Relaxed structures: Mg2C3

In Mg2C3, a fraction x of the C atoms was replaced by B. Every composition used one cell of 5 atoms with 3 of these sites, and the atoms and the lattice relaxed.

Mg2C3 (C2/m), relaxed in PBEsol (our DFT code):
{"group": "C2/m", "cell": {"a": 4.798, "b": 4.655, "c": 4.978, "beta": 104.02}, "sites": [["C", "2a", 0, 0, 0], ["C", "4i", 0.1998, 0, 0.2372], ["Mg", "4i", 0.1908, 0.5, 0.3003]]}

Mg2C3 (C2/m), relaxed in rev-vdW-DF2 (VASP):
{"group": "C2/m", "cell": {"a": 4.795, "b": 4.671, "c": 4.992, "beta": 104.08}, "sites": [["C", "2a", 0, 0, 0], ["C", "4i", 0.1992, 0, 0.2376], ["Mg", "4i", 0.191, 0.5, 0.3007]]}

Mg2C3 (C2/m), relaxed in MS1 (VASP):
{"group": "C2/m", "cell": {"a": 4.806, "b": 4.674, "c": 5.021, "beta": 104.75}, "sites": [["C", "2a", 0, 0, 0], ["C", "4i", 0.1981, 0, 0.2378], ["Mg", "4i", 0.1903, 0.5, 0.3029]]}

Mg2C3 (C2/m), relaxed in HSEsol (our DFT code):
{"group": "C2/m", "cell": {"a": 4.769, "b": 4.64, "c": 4.969, "beta": 104.24}, "sites": [["C", "2a", 0, 0, 0], ["C", "4i", 0.1977, 0, 0.2372], ["Mg", "4i", 0.1906, 0.5, 0.301]]}

Mg2BC2 (I4/mmm), relaxed in rev-vdW-DF2 (VASP):
{"group": "I4/mmm", "cell": {"a": 3.242, "c": 10.943}, "sites": [["B", "2a", 0, 0, 0], ["C", "4e", 0, 0, 0.1313], ["Mg", "4e", 0, 0, 0.3394]]}

Mg2BC2 (I4/mmm), relaxed in r2SCAN (VASP):
{"group": "I4/mmm", "cell": {"a": 3.239, "c": 10.919}, "sites": [["B", "2a", 0, 0, 0], ["C", "4e", 0, 0, 0.131], ["Mg", "4e", 0, 0, 0.3393]]}

Mg2BC2 (I4/mmm), relaxed in MS1 (VASP):
{"group": "I4/mmm", "cell": {"a": 3.252, "c": 10.924}, "sites": [["B", "2a", 0, 0, 0], ["C", "4e", 0, 0, 0.1309], ["Mg", "4e", 0, 0, 0.3386]]}

Mg2BC2 (I4/mmm), relaxed in HSE06 (our DFT code):
{"group": "I4/mmm", "cell": {"a": 3.245, "c": 10.911}, "sites": [["B", "2a", 0, 0, 0], ["C", "4e", 0, 0, 0.131], ["Mg", "4e", 0, 0, 0.3391]]}

Mg2B3 (C2/m), unstable to distortion according to a learned potential, relaxed in PBEsol (our DFT code):
{"group": "C2/m", "cell": {"a": 5.009, "b": 4.934, "c": 5.374, "beta": 95.92}, "sites": [["B", "2a", 0, 0, 0], ["B", "4i", 0.1958, 0, 0.2471], ["Mg", "4i", 0.1858, 0.5, 0.3055]]}

Mg2B3 (C2/m), unstable to distortion according to a learned potential, relaxed in r2SCAN (VASP):
{"group": "C2/m", "cell": {"a": 5.028, "b": 5.023, "c": 5.344, "beta": 96.18}, "sites": [["B", "2a", 0, 0, 0], ["B", "4i", 0.192, 0, 0.2488], ["Mg", "4i", 0.1839, 0.5, 0.304]]}

Mg2B3 (C2/m), unstable to distortion according to a learned potential, relaxed in MS1 (VASP):
{"group": "C2/m", "cell": {"a": 5.156, "b": 5.087, "c": 5.185, "beta": 95.69}, "sites": [["B", "2a", 0, 0, 0], ["B", "4i", 0.2068, 0, 0.24], ["Mg", "4i", 0.181, 0.5, 0.301]]}
